Relaxed structures from a DFT study of the (112)[1-10] symmetric tilt grain boundary in rutile SnO2

They can include metastable forms and reference structures, such as a clean host or a free molecule. Learned potentials proposed many of the starting structures, and made any amorphous part.

One form of the boundary (84 O and 42 Sn atoms), relaxed in r2SCAN:
126
Lattice="6.7311 0 0 0 7.4533 0 -3.3656 -3.0376 30.661" pbc="T T T"
O 5.048 0.356 0.197
Sn 1.683 1.468 0.726
Sn 1.683 5.253 0.703
O 3.742 5.274 0.718
O 6.354 5.274 0.718
O 5.048 2.731 1.287
O 1.683 3.356 1.549
O 0.386 0.832 2.204
O 2.98 0.832 2.204
Sn 5.048 0.886 2.204
Sn 5.048 4.6 2.166
O 1.683 5.716 2.7
O 5.048 6.459 3.077
Sn 1.683 3.795 3.513
O -0.387 3.918 3.617
O 3.753 3.918 3.617
Sn 1.683 0.082 3.674
O 5.048 1.416 4.178
O 1.683 1.956 4.551
Sn 5.048 -0.467 5.064
Sn 5.048 3.302 5.1
O 0.403 6.882 5.147
O 2.963 6.882 5.147
O 1.683 4.332 5.393
O 5.048 5.212 6.196
Sn 1.683 2.568 6.528
Sn 1.683 5.913 6.545
O -0.371 2.7 6.558
O 3.736 2.7 6.558
O 5.048 0.409 6.831
O 1.683 4.133 7.776
O 0.371 6.424 8.048
O 2.995 6.424 8.048
Sn 5.048 2.194 8.062
Sn 5.048 6.297 8.078
O 1.683 1.485 8.413
O 5.048 0.61 9.21
Sn 1.683 -0.432 9.506
O -0.403 3.161 9.462
O 3.769 3.161 9.462
Sn 1.683 3.26 9.547
O 5.048 5.688 10.054
O 1.683 5.14 10.439
Sn 5.048 3.82 10.935
O 0.386 0.189 10.985
O 2.979 0.189 10.985
Sn 5.048 0.072 11.087
O 1.683 2.728 11.536
O 5.048 1.996 11.897
Sn 1.683 0.861 12.435
O -0.387 4.566 12.407
Sn 1.683 4.604 12.421
O 3.752 4.566 12.407
O 5.048 -0.359 13.051
O 1.683 -1 13.329
O 0.376 1.53 13.885
O 2.99 1.53 13.885
Sn 5.048 1.539 13.886
Sn 5.048 5.219 13.885
O 1.683 4.073 14.431
O 5.048 3.385 14.78
O -0.378 -1.519 15.331
Sn 1.683 -1.519 15.331
O 3.744 -1.519 15.331
Sn 1.683 2.208 15.331
O -1.683 1.031 15.881
O 1.683 0.343 16.23
Sn -1.683 -0.803 16.776
Sn -1.683 2.877 16.775
O 0.376 2.886 16.776
O 2.99 2.886 16.776
O 1.683 5.415 17.332
O -1.683 4.774 17.61
Sn 1.683 -0.189 18.24
Sn 1.683 3.555 18.226
O -0.387 -0.151 18.254
O 3.752 -0.151 18.254
O -1.683 2.42 18.764
O 1.683 1.688 19.125
Sn -1.683 4.344 19.574
Sn -1.683 0.596 19.726
O 0.386 4.227 19.676
O 2.979 4.227 19.676
O 1.683 -0.724 20.222
O -1.683 -1.272 20.607
Sn 1.683 1.155 21.114
O -0.403 1.254 21.199
O 3.769 1.254 21.199
Sn 1.683 4.848 21.155
O -1.683 3.805 21.451
O 1.683 2.931 22.248
O 0.371 -2.008 22.613
O 2.995 -2.008 22.613
Sn -1.683 -1.882 22.584
Sn -1.683 2.222 22.599
O 1.683 0.283 22.885
O -1.683 4.007 23.83
Sn 1.683 -1.497 24.116
O -0.371 1.716 24.103
O 3.736 1.716 24.103
Sn 1.683 1.848 24.133
O -1.683 -0.796 24.465
O 1.683 0.084 25.269
O 0.403 -2.467 25.514
O 2.963 -2.467 25.514
Sn -1.683 1.114 25.561
Sn -1.683 4.883 25.597
O 1.683 2.46 26.11
O -1.683 2.999 26.483
O -0.387 0.498 27.044
O 3.753 0.498 27.044
Sn 1.683 4.334 26.987
Sn 1.683 0.621 27.148
O -1.683 -2.044 27.584
O 1.683 -1.3 27.961
Sn -1.683 -0.185 28.495
Sn -1.683 3.53 28.457
O 0.386 3.584 28.457
O 2.98 3.584 28.457
O 1.683 1.06 29.112
O -1.683 1.685 29.374
O -2.989 -0.859 29.943
O -0.377 -0.859 29.943
Sn 1.683 2.948 29.935
Sn 1.683 -0.837 29.958
O -1.683 4.059 30.464

One form of the boundary (84 O and 42 Sn atoms), relaxed in r2SCAN:
126
Lattice="6.7311 0 0.0004 0 7.4533 0.0002 -3.3432 -3.0171 30.683" pbc="T T T"
O 5.022 4.075 0.144
Sn 1.675 1.502 0.736
O 3.733 1.525 0.704
O 6.35 1.548 0.707
Sn 1.695 5.232 0.743
O 5.059 6.436 1.28
O 1.66 7.086 1.63
Sn 5.045 0.873 2.141
O 0.379 4.513 2.145
Sn 5.048 4.53 2.143
O 2.986 4.561 2.199
O 1.678 1.976 2.755
O 5.038 2.696 3.093
O -0.387 0.238 3.605
O 3.715 0.186 3.569
Sn 1.654 3.842 3.618
Sn 1.658 0.077 3.653
O 5.151 5.058 4.099
O 1.592 5.664 4.551
Sn 5.008 6.935 4.948
O 0.37 3.08 5.104
O 2.993 3.168 5.05
Sn 5.042 3.306 5.136
O 1.799 0.519 5.679
O 3.768 6.044 6.183
O 4.897 1.576 6.268
O -0.398 6.509 6.314
Sn 1.737 2.333 6.437
Sn 1.702 6.039 6.668
O 5.185 4.05 7.142
O 1.814 4.041 7.478
Sn 5.069 6.047 7.949
Sn 5.098 2.344 8.188
O 2.986 6.494 8.304
O 1.56 1.568 8.365
O 0.419 6.06 8.422
O 5.171 0.528 8.944
O 3.743 3.1 9.523
Sn 1.684 3.313 9.485
O -0.364 3.174 9.569
Sn 1.658 -0.502 9.66
O 4.982 5.674 10.071
O 1.785 5.07 10.515
Sn 5.038 0.085 10.971
O 0.364 0.196 11.042
O 2.993 0.245 11.01
Sn 5.035 3.858 11.008
O 1.684 2.704 11.523
O 5.056 1.989 11.862
O -0.37 4.567 12.438
Sn 1.691 0.877 12.468
Sn 1.694 4.539 12.468
O 3.757 4.528 12.481
O 5.041 -0.352 12.996
O 1.702 -1.013 13.331
O 0.382 1.54 13.902
Sn 5.057 1.53 13.88
O 3.001 1.555 13.896
Sn 5.067 5.248 13.9
O 1.68 4.075 14.47
O 5.074 3.394 14.791
O -0.364 -1.497 15.338
Sn 1.695 -1.508 15.342
Sn 1.695 2.218 15.342
O 3.754 5.934 15.345
O -1.685 1.043 15.893
O 1.71 0.362 16.213
Sn -1.677 -0.811 16.784
Sn -1.667 2.907 16.804
O 0.389 2.882 16.787
O 3.008 2.897 16.781
O 1.688 5.45 17.352
O -1.651 4.788 17.687
O -0.368 -0.091 18.202
Sn 1.696 -0.102 18.215
O 3.759 -0.13 18.245
Sn 1.698 3.56 18.215
O -1.667 2.448 18.821
O 1.706 1.733 19.161
O 3.026 4.241 19.642
Sn -1.646 0.579 19.675
O 0.397 4.192 19.673
Sn -1.649 4.352 19.712
O 1.604 -0.633 20.168
O -1.592 -1.237 20.612
Sn 1.732 4.939 21.023
O 3.753 1.263 21.115
Sn 1.705 1.124 21.199
O -0.353 1.337 21.161
O -1.781 3.908 21.739
O 2.971 -1.623 22.262
O 1.829 2.868 22.319
O 0.404 -2.057 22.379
Sn -1.708 2.093 22.495
Sn -1.68 -1.61 22.734
O 1.576 0.396 23.206
O -1.795 0.387 23.541
Sn 1.688 -1.602 24.015
Sn 1.652 2.104 24.246
O 3.787 -2.072 24.369
O -1.507 2.861 24.415
O -0.379 -1.607 24.5
O 1.591 3.918 25.005
Sn -1.653 1.131 25.547
O 0.397 1.269 25.633
O 3.02 1.357 25.579
Sn -1.618 -2.498 25.736
O 1.798 -1.227 26.133
O -1.762 -0.621 26.584
Sn 1.732 4.36 27.03
Sn 1.735 0.595 27.065
O 3.777 4.199 27.079
O -0.326 4.251 27.114
O -1.649 1.741 27.59
O 1.712 2.461 27.929
Sn -1.659 -0.093 28.54
O 0.403 -0.124 28.485
O 3.01 -0.076 28.538
Sn -1.655 3.564 28.542
O 1.729 -2.649 29.053
O -1.67 -1.999 29.403
Sn 1.695 -0.795 29.941
Sn 1.715 2.935 29.947
O -2.96 2.889 29.976
O -0.344 2.912 29.979
O -1.633 0.362 30.54

One form of the boundary (84 O and 42 Sn atoms), relaxed in r2SCAN:
126
Lattice="6.7311 0 0 0 7.4533 -0.0001 2.4238 -0.534 30.7206" pbc="T T T"
O 1.684 0.34 0.17
Sn 5.052 1.523 0.714
O 0.381 5.25 0.733
O 2.999 5.221 0.699
Sn 5.056 5.248 0.733
O 1.666 2.692 1.279
O 5.076 3.375 1.622
Sn 1.712 4.543 2.148
Sn 1.665 0.839 2.19
O 6.341 0.819 2.16
O 3.725 0.859 2.158
O 5.001 5.733 2.737
O 1.729 6.399 3.025
Sn 5.004 0.163 3.584
O 0.406 3.889 3.599
O 3.025 3.857 3.602
Sn 5.084 3.855 3.644
O 1.659 1.289 4.206
O 5.084 1.985 4.543
O 6.331 6.821 4.925
Sn 1.656 6.784 5.037
Sn 1.71 3.226 5.053
O 3.719 6.98 5.107
O 5.164 4.334 5.669
O 1.758 5.017 6.024
O 3.039 2.434 6.432
Sn 5.093 6.261 6.413
O 7.134 2.548 6.478
Sn 5.104 2.422 6.602
O 1.203 7.261 6.999
O 5.429 0.52 7.489
Sn 1.726 1.653 7.737
O 4.036 5.432 7.833
Sn 2.038 6 8.36
O 3.066 0.372 8.5
O 4.727 2.727 8.613
O 0.841 2.196 9.315
O 6.701 4.871 9.276
Sn 4.697 0.82 9.557
Sn 4.726 4.531 9.565
O 2.587 4.551 9.639
O 1.273 6.895 10.144
O 4.609 6.414 10.445
Sn 1.269 1.3 11.027
O 3.321 1.536 10.981
Sn 1.105 5.031 11.036
O 5.908 1.328 11.096
O 4.727 3.988 11.541
O 1.156 3.224 11.917
Sn 4.59 2.111 12.471
O 2.505 5.743 12.471
O 6.617 5.833 12.488
Sn 4.553 5.852 12.459
O 1.279 0.888 13.036
O 4.52 0.246 13.36
Sn 1.216 2.768 13.913
O 3.277 2.822 13.888
O 5.888 2.752 13.929
Sn 1.231 6.482 13.918
O 4.59 5.322 14.471
O 1.185 4.633 14.808
O 6.638 -0.242 15.333
Sn 4.577 -0.267 15.36
Sn 4.577 3.459 15.36
O 2.517 7.161 15.387
O 7.97 2.285 15.913
O 4.564 1.596 16.25
Sn 7.924 0.436 16.803
O 5.878 4.096 16.832
O 3.267 4.167 16.791
Sn 7.939 4.151 16.808
O 4.635 6.673 17.361
O 7.876 6.031 17.685
O 2.538 1.086 18.232
O 6.65 1.175 18.25
Sn 4.601 1.067 18.262
Sn 4.565 4.808 18.25
O 7.998 3.695 18.803
O 4.427 2.931 19.18
O 3.246 5.59 19.624
Sn 8.05 1.888 19.685
O 5.834 5.383 19.739
Sn 7.886 5.619 19.694
O 4.546 0.505 20.275
O 7.881 0.024 20.577
O 6.568 2.368 21.081
Sn 4.429 2.388 21.156
Sn 4.457 6.099 21.163
O 2.454 2.048 21.445
O 8.314 4.722 21.406
O 4.428 4.192 22.108
O 6.088 6.547 22.221
Sn 7.116 0.919 22.361
O 5.119 1.486 22.888
Sn 7.429 5.266 22.983
O 3.726 6.399 23.231
O 7.951 -0.342 23.721
Sn 4.051 4.497 24.119
O 2.021 4.37 24.242
Sn 4.062 0.657 24.307
O 6.115 4.484 24.288
O 7.397 1.902 24.696
O 3.99 2.584 25.052
O 5.436 -0.061 25.613
Sn 7.499 0.135 25.683
Sn 7.445 3.693 25.668
O 2.824 0.097 25.795
O 4.071 4.934 26.178
O 7.496 5.63 26.515
O 8.749 3.03 27.121
Sn 4.071 3.064 27.076
O 6.13 3.062 27.119
Sn 4.151 6.755 27.136
O 7.425 0.52 27.695
O 4.154 1.186 27.983
Sn 7.49 6.08 28.531
Sn 7.443 2.376 28.572
O 2.813 6.1 28.56
O 5.43 6.06 28.563
O 4.079 3.543 29.099
O 7.488 4.226 29.441
Sn 4.099 1.671 29.988
O 6.155 1.697 30.022
O 8.774 1.669 29.988
Sn 4.103 5.396 30.006
O 7.471 6.579 30.551
